Relaxed structures from a DFT study of Ge on Si's site at the triple Shockley stacking fault (5,3) on (0001) in SiC (P63mc); 4H polytype

They can include metastable forms, forms that only their symmetry keeps from distorting, and reference structures, such as a clean host or a free molecule. Many lattices were held, and may come from another functional. Learned potentials proposed many of the starting structures, and made any amorphous part.

A periodic cell with the fault and a point defect at one site (144 C, 1 Ge and 143 Si atoms), relaxed in r2SCAN:
288
Lattice="9.2277 -5.3276 0 0 10.6552 0 -1.538 -0.8879 30.1988" pbc="T T T"
Si 4.614 -2.664 0.009
Si 7.69 -2.664 0.009
Si 0.001 0 0.009
Si 3.077 0 0.009
Si 6.152 0 0.009
Si 1.539 2.664 0.009
Si 4.615 2.664 0.009
Si 7.69 2.664 0.009
Si 0.001 5.327 0.009
Si 3.077 5.327 0.009
Si 6.152 5.327 0.009
Si 1.539 7.991 0.009
C 4.615 -2.664 1.901
C 7.691 -2.664 1.901
C 0.001 0 1.901
C 3.077 0 1.901
C 6.153 0 1.901
C 1.539 2.664 1.901
C 4.615 2.664 1.901
C 7.691 2.664 1.901
C 0.001 5.327 1.901
C 3.077 5.328 1.901
C 6.153 5.328 1.901
C 1.539 7.991 1.901
Si 6.153 -3.552 2.525
Si 1.539 -0.888 2.525
Si 4.615 -0.888 2.525
Si 7.691 -0.888 2.525
Si 0.001 1.776 2.525
Si 3.077 1.776 2.525
Si 6.153 1.776 2.525
Si 1.539 4.44 2.525
Si 4.615 4.44 2.525
Si 7.691 4.44 2.525
Si 0.001 7.103 2.525
Si 3.077 7.103 2.525
C 6.152 -3.552 4.411
C 1.538 -0.888 4.411
C 4.614 -0.888 4.411
C 7.69 -0.888 4.411
C 0 1.775 4.411
C 3.076 1.775 4.411
C 6.152 1.775 4.411
C 1.539 4.439 4.411
C 4.614 4.439 4.411
C 7.69 4.439 4.411
C 0.001 7.103 4.411
C 3.076 7.103 4.411
Si 7.69 -4.44 5.042
Si 3.076 -1.776 5.042
Si 6.152 -1.776 5.042
Si 1.538 0.887 5.042
Si 4.614 0.887 5.042
Si 7.69 0.888 5.042
Si 0.001 3.551 5.042
Si 3.076 3.551 5.042
Si 6.152 3.551 5.042
Si 1.538 6.215 5.042
Si 4.614 6.215 5.042
Si 0 8.879 5.042
C 7.689 -4.44 6.934
C 3.076 -1.776 6.933
C 6.152 -1.777 6.934
C 1.538 0.887 6.934
C 4.614 0.887 6.934
C 7.69 0.887 6.934
C 0.001 3.551 6.933
C 3.076 3.551 6.934
C 6.151 3.551 6.933
C 1.538 6.215 6.934
C 4.614 6.215 6.934
C 0 8.879 6.934
Si 6.152 -3.552 7.56
Si 1.538 -0.888 7.559
Si 4.614 -0.889 7.559
Si 7.691 -0.889 7.558
Si 0 1.775 7.559
Si 3.076 1.775 7.559
Si 6.152 1.775 7.559
Si 1.538 4.439 7.559
Si 4.614 4.439 7.559
Si 7.689 4.439 7.558
Si 0 7.103 7.56
Si 3.076 7.104 7.558
C 6.151 -3.552 9.447
C 1.537 -0.888 9.445
C 4.614 -0.888 9.445
C 7.692 -0.89 9.444
C 0 1.775 9.445
C 3.076 1.775 9.446
C 6.152 1.775 9.445
C 1.538 4.439 9.445
C 4.613 4.439 9.445
C 7.687 4.438 9.444
C 0 7.103 9.447
C 3.076 7.106 9.444
Si 4.614 -2.663 10.073
Si 7.691 -2.665 10.073
Si -0.004 -0.002 10.069
Si 3.076 0 10.072
Si 6.155 -0.002 10.069
Si 1.538 2.663 10.073
Si 4.614 2.663 10.072
Si 7.689 2.663 10.073
Si 0.001 5.327 10.073
Si 3.076 5.331 10.069
Si 6.151 5.327 10.073
Si 1.538 7.992 10.073
C 4.614 -2.662 11.961
C 7.691 -2.666 11.961
C -0.007 -0.004 11.953
C 3.076 0.001 11.961
C 6.159 -0.004 11.953
C 1.539 2.663 11.961
C 4.613 2.663 11.961
C 7.688 2.662 11.961
C 0.002 5.327 11.961
C 3.076 5.335 11.953
C 6.15 5.327 11.961
C 1.537 7.993 11.961
Si 7.687 -4.442 12.587
Si 3.076 -1.775 12.589
Si 6.154 -1.777 12.587
Si 1.528 0.882 12.577
Si 4.624 0.882 12.576
Si 7.692 0.886 12.587
Si 0.001 3.551 12.589
Si 3.076 3.563 12.577
Si 6.151 3.551 12.588
Si 1.538 6.218 12.587
Si 4.614 6.218 12.587
Si -0.003 8.878 12.587
C 7.681 -4.443 14.476
C 3.076 -1.773 14.477
C 6.16 -1.782 14.476
C 1.481 0.855 14.453
C 4.671 0.855 14.452
C 7.699 0.885 14.476
C 0.003 3.55 14.477
C 3.076 3.617 14.453
C 6.15 3.55 14.477
C 1.537 6.225 14.476
C 4.616 6.225 14.476
C -0.007 8.873 14.476
Si 6.152 -3.552 15.103
Si 1.528 -0.899 15.102
Si 4.624 -0.899 15.102
Si 7.693 -0.889 15.104
Si -0.014 1.773 15.102
Ge 3.077 1.776 15.103
Si 6.167 1.773 15.102
Si 7.688 4.438 15.104
Si 1.534 4.454 15.102
Si 4.619 4.454 15.102
Si 0 7.104 15.103
Si 3.076 7.107 15.104
C 6.153 -3.552 16.991
C 1.539 -0.887 16.991
C 4.614 -0.887 16.991
C 7.691 -0.888 16.992
C 0.001 1.776 16.992
C 6.152 1.776 16.991
C 1.539 4.44 16.991
C 4.615 4.44 16.991
C 7.691 4.44 16.992
C 0.001 7.104 16.991
C 3.077 7.104 16.992
C 3.077 1.776 17.06
Si 4.615 -2.664 17.623
Si 7.69 -2.663 17.623
Si 0.001 0 17.624
Si 3.076 -0.006 17.637
Si 6.153 0 17.624
Si 1.533 2.667 17.638
Si 4.621 2.668 17.638
Si 7.691 2.664 17.624
Si 0 5.328 17.624
Si 3.077 5.328 17.624
Si 6.153 5.328 17.624
Si 1.539 7.991 17.624
C 4.615 -2.664 19.516
C 7.69 -2.664 19.516
C 0.001 0.001 19.517
C 3.077 -0.005 19.526
C 6.152 0.001 19.517
C 1.534 2.667 19.526
C 4.619 2.666 19.526
C 7.691 2.664 19.517
C 0 5.328 19.517
C 3.077 5.327 19.517
C 6.153 5.328 19.517
C 1.538 7.991 19.516
Si 6.152 -3.552 20.142
Si 1.537 -0.889 20.145
Si 4.615 -0.89 20.145
Si 7.69 -0.888 20.142
Si -0.002 1.776 20.145
Si 3.076 1.776 20.144
Si 6.154 1.776 20.145
Si 1.537 4.442 20.145
Si 4.615 4.442 20.145
Si 7.691 4.44 20.142
Si 0.001 7.104 20.142
Si 3.076 7.104 20.142
C 6.152 -3.552 22.029
C 1.537 -0.889 22.031
C 4.615 -0.889 22.031
C 7.69 -0.888 22.029
C -0.001 1.775 22.031
C 3.076 1.776 22.03
C 6.153 1.775 22.031
C 1.538 4.441 22.031
C 4.613 4.441 22.031
C 7.689 4.439 22.029
C 0 7.103 22.029
C 3.076 7.104 22.029
Si 7.689 -4.44 22.656
Si 3.076 -1.776 22.656
Si 6.152 -1.777 22.656
Si 1.537 0.888 22.656
Si 4.614 0.887 22.656
Si 7.69 0.887 22.656
Si 0 3.552 22.656
Si 3.075 3.552 22.656
Si 6.151 3.551 22.656
Si 1.538 6.216 22.656
Si 4.614 6.216 22.656
Si -0.001 8.879 22.656
C 7.689 -4.44 24.542
C 3.076 -1.776 24.542
C 6.152 -1.776 24.543
C 1.538 0.888 24.542
C 4.614 0.888 24.543
C 7.69 0.887 24.542
C 0 3.551 24.542
C 3.076 3.552 24.543
C 6.152 3.552 24.542
C 1.538 6.216 24.542
C 4.614 6.216 24.542
C -0.001 8.879 24.542
Si 4.614 -2.664 25.174
Si 7.69 -2.664 25.174
Si 0 0 25.173
Si 3.076 0 25.173
Si 6.152 0 25.173
Si 1.538 2.664 25.174
Si 4.614 2.664 25.173
Si 7.69 2.663 25.174
Si 0 5.327 25.174
Si 3.076 5.328 25.173
Si 6.152 5.327 25.174
Si 1.538 7.991 25.174
C 4.614 -2.664 27.066
C 7.69 -2.664 27.066
C 0 0 27.066
C 3.076 0 27.066
C 6.152 0 27.066
C 1.538 2.664 27.066
C 4.614 2.664 27.066
C 7.69 2.664 27.066
C 0 5.327 27.066
C 3.076 5.328 27.066
C 6.152 5.327 27.066
C 1.538 7.991 27.066
Si 7.69 -4.44 27.69
Si 3.076 -1.776 27.69
Si 6.152 -1.776 27.69
Si 1.538 0.888 27.69
Si 4.614 0.888 27.69
Si 7.69 0.888 27.69
Si 0 3.552 27.69
Si 3.076 3.552 27.69
Si 6.152 3.551 27.69
Si 1.538 6.215 27.69
Si 4.614 6.215 27.69
Si 0 8.879 27.69
C 7.69 -4.44 29.576
C 3.077 -1.776 29.576
C 6.152 -1.776 29.576
C 1.539 0.888 29.576
C 4.615 0.888 29.576
C 7.69 0.888 29.576
C 0.001 3.551 29.576
C 3.077 3.552 29.576
C 6.152 3.551 29.576
C 1.539 6.215 29.576
C 4.614 6.215 29.576
C 0.001 8.879 29.576

A periodic cell with the fault and a point defect at one site (144 C, 1 Ge and 143 Si atoms), relaxed in r2SCAN:
288
Lattice="9.2277 -5.3276 0 0 10.6552 0 -1.538 -0.8879 30.1988" pbc="T T T"
Si 4.614 -2.665 0.01
Si 7.69 -2.665 0.009
Si 0 -0.001 0.009
Si 3.076 -0.001 0.009
Si 6.152 -0.001 0.01
Si 1.538 2.663 0.009
Si 4.614 2.663 0.009
Si 7.69 2.663 0.01
Si 0 5.326 0.01
Si 3.076 5.326 0.01
Si 6.152 5.326 0.009
Si 1.538 7.99 0.009
C 4.614 -2.665 1.902
C 7.69 -2.665 1.901
C 0 -0.001 1.901
C 3.076 -0.001 1.901
C 6.152 -0.001 1.902
C 1.538 2.663 1.901
C 4.614 2.663 1.901
C 7.69 2.663 1.902
C 0 5.327 1.902
C 3.076 5.326 1.902
C 6.152 5.327 1.902
C 1.538 7.99 1.901
Si 6.152 -3.553 2.526
Si 1.538 -0.889 2.526
Si 4.614 -0.889 2.526
Si 7.69 -0.889 2.526
Si 0 1.775 2.526
Si 3.076 1.775 2.526
Si 6.152 1.775 2.526
Si 1.538 4.439 2.526
Si 4.614 4.439 2.526
Si 7.69 4.439 2.526
Si 0 7.102 2.526
Si 3.076 7.102 2.526
C 6.152 -3.553 4.412
C 1.538 -0.889 4.411
C 4.614 -0.889 4.412
C 7.69 -0.889 4.412
C 0 1.775 4.412
C 3.076 1.775 4.412
C 6.152 1.775 4.412
C 1.538 4.438 4.412
C 4.614 4.438 4.412
C 7.69 4.438 4.412
C 0 7.102 4.412
C 3.076 7.102 4.412
Si 7.69 -4.441 5.043
Si 3.076 -1.777 5.043
Si 6.152 -1.777 5.043
Si 1.538 0.886 5.043
Si 4.614 0.886 5.043
Si 7.69 0.886 5.043
Si 0 3.55 5.043
Si 3.076 3.55 5.043
Si 6.152 3.55 5.043
Si 1.538 6.214 5.043
Si 4.614 6.214 5.043
Si 0 8.878 5.043
C 7.69 -4.441 6.935
C 3.076 -1.777 6.935
C 6.152 -1.777 6.935
C 1.538 0.886 6.934
C 4.614 0.886 6.935
C 7.69 0.886 6.935
C 0 3.55 6.935
C 3.076 3.55 6.935
C 6.152 3.55 6.935
C 1.538 6.214 6.935
C 4.614 6.214 6.935
C 0 8.878 6.935
Si 6.152 -3.553 7.559
Si 1.538 -0.889 7.559
Si 4.614 -0.889 7.56
Si 7.69 -0.889 7.56
Si 0 1.774 7.559
Si 3.076 1.774 7.559
Si 6.152 1.774 7.56
Si 1.538 4.438 7.56
Si 4.614 4.438 7.56
Si 7.69 4.438 7.559
Si 0 7.102 7.559
Si 3.076 7.102 7.56
C 6.153 -3.553 9.445
C 1.538 -0.889 9.446
C 4.614 -0.889 9.446
C 7.69 -0.889 9.446
C 0 1.775 9.446
C 3.076 1.774 9.445
C 6.152 1.775 9.446
C 1.538 4.439 9.446
C 4.614 4.439 9.446
C 7.69 4.439 9.446
C 0 7.103 9.445
C 3.076 7.102 9.446
Si 4.615 -2.665 10.072
Si 7.69 -2.665 10.072
Si 0 -0.001 10.073
Si 3.076 -0.001 10.072
Si 6.152 -0.001 10.073
Si 1.538 2.663 10.072
Si 4.613 2.662 10.072
Si 7.69 2.663 10.072
Si 0 5.328 10.072
Si 3.076 5.327 10.073
Si 6.152 5.327 10.073
Si 1.538 7.991 10.072
C 4.617 -2.666 11.958
C 7.691 -2.664 11.959
C 0.001 0 11.96
C 3.076 -0.001 11.959
C 6.153 -0.001 11.961
C 1.538 2.663 11.959
C 4.612 2.662 11.958
C 7.69 2.664 11.96
C 0.001 5.33 11.958
C 3.077 5.327 11.961
C 6.153 5.327 11.96
C 1.539 7.991 11.959
Si 7.691 -4.44 12.586
Si 3.08 -1.778 12.583
Si 6.153 -1.777 12.587
Si 1.539 0.887 12.586
Si 4.614 0.887 12.587
Si 7.69 0.889 12.587
Si 6.149 3.549 12.583
Si 0.001 3.555 12.583
Si 3.076 3.551 12.587
Si 1.539 6.216 12.587
Si 4.615 6.214 12.587
Si 0.001 8.879 12.586
C 7.692 -4.44 14.475
C 3.084 -1.78 14.467
C 6.155 -1.777 14.475
C 1.538 0.887 14.475
C 4.613 0.886 14.475
C 7.69 0.89 14.475
C 6.146 3.548 14.467
C 0.001 3.56 14.467
C 3.075 3.551 14.475
C 1.54 6.218 14.475
C 4.617 6.214 14.475
C 0.001 8.88 14.475
Si 6.154 -3.553 15.103
Si 1.549 -0.894 15.09
Si 4.618 -0.89 15.101
Si 7.691 -0.885 15.101
Si 0.001 1.787 15.09
Si 3.076 1.775 15.102
Si 6.15 1.775 15.101
Si 1.539 4.443 15.101
Si 4.613 4.438 15.101
Si 7.681 4.434 15.09
Si 0.001 7.105 15.102
Si 3.08 7.102 15.101
C 6.156 -3.553 16.991
C 1.596 -0.921 16.965
C 4.625 -0.891 16.989
C 7.69 -0.878 16.989
C 0.001 1.842 16.965
C 3.074 1.774 16.991
C 6.145 1.77 16.989
C 1.541 4.45 16.989
C 4.605 4.436 16.989
C 7.634 4.407 16.965
C 0.001 7.107 16.991
C 3.085 7.098 16.989
Si 4.618 -2.666 17.621
Si 7.687 -2.649 17.62
Ge 0.001 0 17.621
Si 3.092 -0.004 17.62
Si 6.153 0 17.621
Si 1.543 2.679 17.62
Si 4.612 2.662 17.621
Si 7.68 2.653 17.62
Si 0.001 5.332 17.621
Si 3.077 5.328 17.621
Si 6.138 5.323 17.62
Si 1.55 7.981 17.62
C 4.616 -2.664 19.515
C 7.692 -2.663 19.514
C 3.077 -0.001 19.514
C 6.153 0 19.515
C 1.538 2.664 19.514
C 4.614 2.663 19.515
C 7.69 2.665 19.514
C 0.001 5.329 19.515
C 3.077 5.328 19.515
C 6.153 5.327 19.515
C 1.54 7.992 19.514
C 0.001 0 19.584
Si 6.154 -3.552 20.139
Si 4.615 -0.889 20.141
Si 7.691 -0.887 20.141
Si 3.076 1.775 20.14
Si 6.152 1.776 20.14
Si 1.539 4.441 20.141
Si 4.614 4.439 20.141
Si 0.001 7.105 20.14
Si 3.078 7.104 20.14
Si 1.545 -0.891 20.155
Si 0.001 1.783 20.155
Si 7.684 4.436 20.155
C 6.152 -3.553 22.027
C 1.542 -0.891 22.038
C 4.615 -0.889 22.028
C 7.69 -0.888 22.028
C 0 1.78 22.038
C 3.075 1.775 22.027
C 6.151 1.775 22.028
C 1.538 4.44 22.028
C 4.613 4.438 22.028
C 7.685 4.437 22.038
C 0 7.104 22.027
C 3.077 7.103 22.028
Si 7.689 -4.44 22.659
Si 3.079 -1.778 22.66
Si 6.153 -1.777 22.655
Si 1.539 0.888 22.658
Si 4.613 0.887 22.655
Si 7.69 0.888 22.655
Si 6.149 3.55 22.66
Si 0 3.555 22.66
Si 3.075 3.551 22.655
Si 1.538 6.216 22.654
Si 4.614 6.215 22.654
Si 0 8.878 22.659
C 7.689 -4.44 24.544
C 3.077 -1.778 24.545
C 6.152 -1.777 24.542
C 1.538 0.887 24.544
C 4.613 0.887 24.542
C 7.689 0.888 24.541
C 6.15 3.55 24.545
C 0 3.553 24.545
C 3.075 3.551 24.542
C 1.538 6.215 24.541
C 4.614 6.215 24.541
C 0 8.878 24.544
Si 4.615 -2.665 25.174
Si 7.69 -2.664 25.174
Si 0 -0.001 25.175
Si 3.076 -0.001 25.174
Si 6.152 -0.001 25.173
Si 1.538 2.664 25.174
Si 4.613 2.662 25.174
Si 7.689 2.663 25.174
Si 0 5.328 25.174
Si 3.076 5.327 25.173
Si 6.151 5.326 25.174
Si 1.538 7.99 25.174
C 4.614 -2.665 27.066
C 7.69 -2.665 27.066
C 0 -0.001 27.067
C 3.076 -0.001 27.067
C 6.152 -0.001 27.065
C 1.538 2.663 27.066
C 4.613 2.662 27.066
C 7.689 2.663 27.066
C 0 5.327 27.067
C 3.076 5.327 27.065
C 6.151 5.326 27.066
C 1.538 7.99 27.066
Si 7.69 -4.441 27.691
Si 3.076 -1.777 27.691
Si 6.152 -1.777 27.691
Si 1.538 0.887 27.691
Si 4.614 0.887 27.691
Si 7.689 0.887 27.691
Si 0 3.551 27.691
Si 3.076 3.551 27.691
Si 6.151 3.55 27.691
Si 1.538 6.215 27.691
Si 4.614 6.214 27.691
Si 0 8.878 27.691
C 7.69 -4.441 29.577
C 3.076 -1.777 29.577
C 6.152 -1.777 29.577
C 1.538 0.887 29.577
C 4.614 0.887 29.577
C 7.69 0.887 29.577
C 0 3.551 29.577
C 3.076 3.551 29.577
C 6.152 3.55 29.577
C 1.538 6.214 29.577
C 4.614 6.214 29.577
C 0 8.878 29.577

A periodic cell with the fault and a point defect at one site (144 C, 1 Ge and 143 Si atoms), relaxed in r2SCAN:
288
Lattice="9.2277 -5.3276 0 0 10.6552 0 -1.538 -0.8879 30.1988" pbc="T T T"
Si 4.613 -2.664 0.008
Si 7.689 -2.665 0.008
Si 0 -0.001 0.008
Si 3.075 -0.001 0.008
Si 6.151 -0.001 0.008
Si 1.537 2.663 0.008
Si 4.613 2.663 0.008
Si 7.689 2.663 0.008
Si -0.001 5.327 0.008
Si 3.075 5.327 0.008
Si 6.151 5.327 0.008
Si 1.537 7.991 0.008
C 4.614 -2.664 1.9
C 7.69 -2.664 1.9
C 0 -0.001 1.9
C 3.076 -0.001 1.9
C 6.152 -0.001 1.9
C 1.538 2.663 1.9
C 4.614 2.663 1.9
C 7.69 2.663 1.9
C 0 5.327 1.9
C 3.076 5.327 1.9
C 6.152 5.327 1.9
C 1.538 7.991 1.9
Si 6.152 -3.553 2.524
Si 1.538 -0.889 2.524
Si 4.614 -0.889 2.524
Si 7.69 -0.888 2.524
Si 0 1.775 2.524
Si 3.076 1.775 2.524
Si 6.152 1.775 2.524
Si 1.538 4.439 2.524
Si 4.614 4.439 2.524
Si 7.69 4.439 2.524
Si 0 7.103 2.524
Si 3.076 7.103 2.524
C 6.152 -3.553 4.409
C 1.538 -0.889 4.41
C 4.614 -0.889 4.41
C 7.69 -0.888 4.409
C 0 1.775 4.41
C 3.076 1.775 4.41
C 6.151 1.775 4.409
C 1.538 4.439 4.41
C 4.613 4.439 4.409
C 7.689 4.439 4.41
C 0 7.103 4.409
C 3.076 7.103 4.409
Si 7.69 -4.441 5.041
Si 3.076 -1.777 5.041
Si 6.152 -1.777 5.04
Si 1.538 0.887 5.041
Si 4.613 0.887 5.041
Si 7.689 0.887 5.041
Si 0 3.551 5.041
Si 3.076 3.551 5.041
Si 6.151 3.55 5.04
Si 1.538 6.216 5.04
Si 4.614 6.215 5.042
Si 0 8.879 5.041
C 7.689 -4.441 6.933
C 3.076 -1.776 6.933
C 6.154 -1.778 6.931
C 1.538 0.887 6.933
C 4.613 0.886 6.933
C 7.689 0.887 6.934
C 6.149 3.549 6.931
C 0 3.551 6.933
C 3.075 3.551 6.933
C 1.538 6.218 6.931
C 4.613 6.215 6.934
C -0.001 8.879 6.933
Si 6.152 -3.553 7.558
Si 1.538 -0.888 7.558
Si 4.617 -0.891 7.554
Si 7.691 -0.889 7.558
Si 0 1.775 7.558
Si 3.075 1.775 7.558
Si 6.151 1.774 7.558
Si 1.538 4.443 7.554
Si 4.612 4.439 7.558
Si 7.686 4.437 7.554
Si -0.001 7.104 7.558
Si 3.076 7.104 7.558
C 6.153 -3.554 9.446
C 1.538 -0.888 9.446
C 4.621 -0.892 9.438
C 7.692 -0.889 9.446
C 0.001 1.775 9.446
C 3.075 1.775 9.446
C 6.15 1.774 9.445
C 1.538 4.447 9.438
C 4.611 4.439 9.445
C 7.683 4.435 9.437
C -0.001 7.105 9.446
C 3.076 7.105 9.446
Si 4.617 -2.666 10.072
Si 7.691 -2.665 10.074
Si -0.01 -0.006 10.062
Si 3.086 -0.006 10.062
Si 6.154 -0.002 10.072
Si 1.538 2.675 10.062
Si 4.613 2.663 10.074
Si 7.687 2.662 10.072
Si 0 5.33 10.072
Si 3.076 5.33 10.072
Si 6.149 5.325 10.072
Si 1.538 7.992 10.074
C -0.057 -0.033 11.938
C 3.133 -0.033 11.938
C 1.538 2.729 11.938
C 4.622 -2.67 11.961
C 7.692 -2.665 11.962
C 6.161 -0.003 11.961
C 4.612 2.662 11.962
C 7.683 2.657 11.961
C -0.001 5.337 11.961
C 3.078 5.337 11.961
C 6.143 5.324 11.961
C 1.538 7.994 11.962
Si 7.675 -4.443 12.588
Si 3.086 -1.787 12.588
Si 6.155 -1.777 12.589
Ge 1.538 0.888 12.589
Si 4.629 0.885 12.588
Si 7.69 0.888 12.589
Si -0.004 3.566 12.588
Si 3.081 3.566 12.588
Si 6.15 3.55 12.589
Si 1.538 6.219 12.589
Si 4.614 6.215 12.589
Si -0.01 8.868 12.588
C 7.691 -4.439 14.478
C 3.076 -1.776 14.478
C 6.152 -1.775 14.478
C 1.539 0.888 14.548
C 4.614 0.888 14.478
C 7.69 0.888 14.478
C 0.001 3.551 14.477
C 3.077 3.552 14.478
C 6.153 3.552 14.478
C 1.539 6.216 14.478
C 4.615 6.216 14.478
C 0.001 8.88 14.478
Si 6.152 -3.551 15.105
Si 1.539 -0.894 15.119
Si 4.614 -0.887 15.105
Si 7.69 -0.888 15.105
Si -0.005 1.78 15.119
Si 3.082 1.78 15.119
Si 6.153 1.776 15.105
Si 1.539 4.44 15.105
Si 4.615 4.44 15.105
Si 7.691 4.44 15.105
Si 0.001 7.103 15.105
Si 3.076 7.103 15.105
C 6.152 -3.551 16.993
C 1.539 -0.893 17.002
C 4.614 -0.887 16.993
C 7.69 -0.887 16.993
C -0.004 1.779 17.002
C 3.081 1.779 17.002
C 6.153 1.777 16.993
C 1.539 4.44 16.993
C 4.616 4.44 16.993
C 7.691 4.44 16.992
C 0.001 7.103 16.993
C 3.077 7.103 16.993
Si 4.614 -2.663 17.624
Si 7.688 -2.662 17.629
Si 0 0 17.627
Si 3.077 0 17.627
Si 6.153 0.001 17.624
Si 1.539 2.665 17.627
Si 4.617 2.666 17.629
Si 7.691 2.664 17.624
Si 0 5.328 17.624
Si 3.077 5.328 17.624
Si 6.153 5.329 17.624
Si 1.539 7.989 17.629
C 4.614 -2.663 19.517
C 7.689 -2.663 19.52
C 0 0 19.519
C 3.077 0 19.519
C 6.152 0.001 19.517
C 1.539 2.665 19.519
C 4.616 2.665 19.52
C 7.691 2.664 19.517
C 0 5.328 19.517
C 3.077 5.328 19.517
C 6.153 5.328 19.517
C 1.538 7.99 19.52
Si 6.152 -3.551 20.143
Si 1.538 -0.888 20.143
Si 4.615 -0.888 20.142
Si 7.69 -0.887 20.143
Si 0 1.776 20.143
Si 3.077 1.776 20.143
Si 6.153 1.776 20.143
Si 1.538 4.44 20.142
Si 4.615 4.441 20.143
Si 7.69 4.44 20.142
Si 0 7.103 20.143
Si 3.077 7.103 20.143
C 6.151 -3.552 22.029
C 1.537 -0.888 22.029
C 4.614 -0.888 22.029
C 7.689 -0.888 22.029
C -0.001 1.776 22.029
C 3.076 1.776 22.029
C 6.152 1.775 22.029
C 1.537 4.44 22.029
C 4.613 4.44 22.029
C 7.689 4.439 22.029
C -0.001 7.103 22.029
C 3.076 7.103 22.029
Si 7.689 -4.44 22.655
Si 3.076 -1.776 22.655
Si 6.151 -1.776 22.655
Si 1.537 0.888 22.655
Si 4.614 0.888 22.655
Si 7.689 0.888 22.656
Si 0 3.552 22.655
Si 3.075 3.552 22.655
Si 6.151 3.551 22.655
Si 1.537 6.215 22.655
Si 4.613 6.215 22.656
Si -0.001 8.879 22.655
C 7.689 -4.44 24.541
C 3.075 -1.776 24.541
C 6.151 -1.776 24.541
C 1.537 0.887 24.541
C 4.613 0.887 24.541
C 7.689 0.887 24.542
C -0.001 3.551 24.541
C 3.075 3.551 24.541
C 6.151 3.551 24.541
C 1.537 6.215 24.541
C 4.613 6.215 24.542
C -0.001 8.879 24.541
Si 4.613 -2.664 25.172
Si 7.689 -2.664 25.172
Si -0.001 0 25.172
Si 3.075 0 25.172
Si 6.151 0 25.173
Si 1.537 2.663 25.172
Si 4.613 2.663 25.172
Si 7.689 2.663 25.172
Si -0.001 5.327 25.173
Si 3.075 5.327 25.173
Si 6.151 5.327 25.173
Si 1.537 7.991 25.172
C 4.613 -2.664 27.065
C 7.689 -2.665 27.065
C -0.001 -0.001 27.065
C 3.075 -0.001 27.065
C 6.151 -0.001 27.065
C 1.537 2.663 27.065
C 4.613 2.663 27.065
C 7.689 2.663 27.065
C -0.001 5.327 27.065
C 3.075 5.327 27.065
C 6.151 5.327 27.065
C 1.537 7.991 27.065
Si 7.689 -4.44 27.689
Si 3.075 -1.777 27.689
Si 6.151 -1.777 27.689
Si 1.537 0.887 27.689
Si 4.613 0.887 27.689
Si 7.689 0.887 27.689
Si -0.001 3.551 27.689
Si 3.075 3.551 27.689
Si 6.151 3.551 27.689
Si 1.537 6.215 27.689
Si 4.613 6.215 27.689
Si -0.001 8.879 27.689
C 7.689 -4.44 29.575
C 3.075 -1.776 29.575
C 6.151 -1.777 29.575
C 1.537 0.887 29.575
C 4.613 0.887 29.575
C 7.689 0.887 29.575
C -0.001 3.551 29.575
C 3.075 3.551 29.575
C 6.151 3.551 29.575
C 1.537 6.215 29.575
C 4.613 6.215 29.575
C 0 8.879 29.575
